Relaxed surfaces of OTi3Cu16 (P-3)

Miller indices refer to the conventional cell with roughly a = 5.1 Å, c = 21.2 Å. A slab's termination, or an adsorbate's site, needn't be the most stable one. Unless it was free, the lattice is the bulk crystal's, which may come from another functional.

A (0001) slab (32 Cu, 2 O and 6 Ti atoms), relaxed in r2SCAN with the first 19 atoms held:
40
Lattice="5.0762 0 0 -2.5381 4.3961 0 0 0 33.962" pbc="T T F"
Cu 0.001 1.465 13.528
Cu 2.538 1.465 13.529
Cu -1.27 3.663 13.528
Cu 1.269 3.664 13.528
Cu 0 0 15.59
Cu -1.264 2.192 15.585
Cu 1.272 2.205 15.585
Cu -0.007 4.395 15.585
Cu 3.784 0.706 17.645
Cu 1.258 0.766 17.645
Cu 0 2.931 17.645
Cu 2.572 2.924 17.645
Cu -0.141 1.468 19.718
Cu 1.338 3.541 19.718
Cu -1.197 3.784 19.718
Cu 2.538 1.465 19.781
Ti 3.342 0.04 21.958
Ti 0.901 1.482 21.958
Ti 3.371 2.875 21.958
Cu 0.001 1.466 7.387
Cu 2.538 1.465 7.387
Cu -1.269 3.663 7.387
Cu 1.269 3.664 7.387
Cu 0 0 9.424
Cu 2.539 0 9.423
Cu -1.27 2.199 9.423
Cu 1.269 2.197 9.423
Cu 1.269 0.732 11.473
Cu 3.807 0.733 11.473
Cu 0 2.931 11.474
Cu 2.538 2.931 11.473
O 0 2.931 23.12
O 2.538 1.465 23.228
Ti -0.834 1.509 24.389
Ti 1.648 2.919 24.389
Ti -0.814 4.364 24.389
Cu 0 2.931 26.469
Cu 3.746 0.618 26.597
Cu 1.201 0.843 26.597
Cu 2.668 2.935 26.597

A (0001) slab (32 Cu, 2 O and 6 Ti atoms), relaxed in r2SCAN with the first 20 atoms held:
40
Lattice="5.0762 0 0 -2.5381 4.3961 0 0 0 33.981" pbc="T T F"
Cu 0 0 13.536
Cu -1.264 2.192 13.53
Cu 1.272 2.205 13.53
Cu -0.007 4.395 13.53
Cu 3.784 0.706 15.59
Cu 1.258 0.766 15.59
Cu 0 2.931 15.59
Cu 2.572 2.924 15.59
Cu -0.141 1.468 17.664
Cu 2.538 1.465 17.726
Cu 1.338 3.541 17.664
Cu -1.197 3.784 17.664
Ti 3.342 0.04 19.904
Ti 0.901 1.482 19.904
Ti 3.371 2.875 19.904
O 0 2.931 21.052
O 2.538 1.465 21.169
Ti -0.833 1.521 22.317
Ti 1.637 2.914 22.317
Ti -0.804 4.357 22.317
Cu 0 0 7.395
Cu 2.538 0 7.394
Cu -1.269 2.198 7.394
Cu 1.269 2.198 7.394
Cu 1.269 0.732 9.427
Cu 3.808 0.733 9.427
Cu 0 2.931 9.428
Cu 2.537 2.931 9.427
Cu 0 1.465 11.478
Cu 2.538 1.465 11.479
Cu -1.27 3.664 11.478
Cu 1.269 3.664 11.478
Cu 3.73 0.603 24.535
Cu 1.195 0.864 24.535
Cu 0 2.931 24.477
Cu 2.688 2.929 24.535
Cu -0.035 1.473 26.584
Cu 2.538 1.465 26.577
Cu 1.279 3.629 26.584
Cu -1.245 3.689 26.584
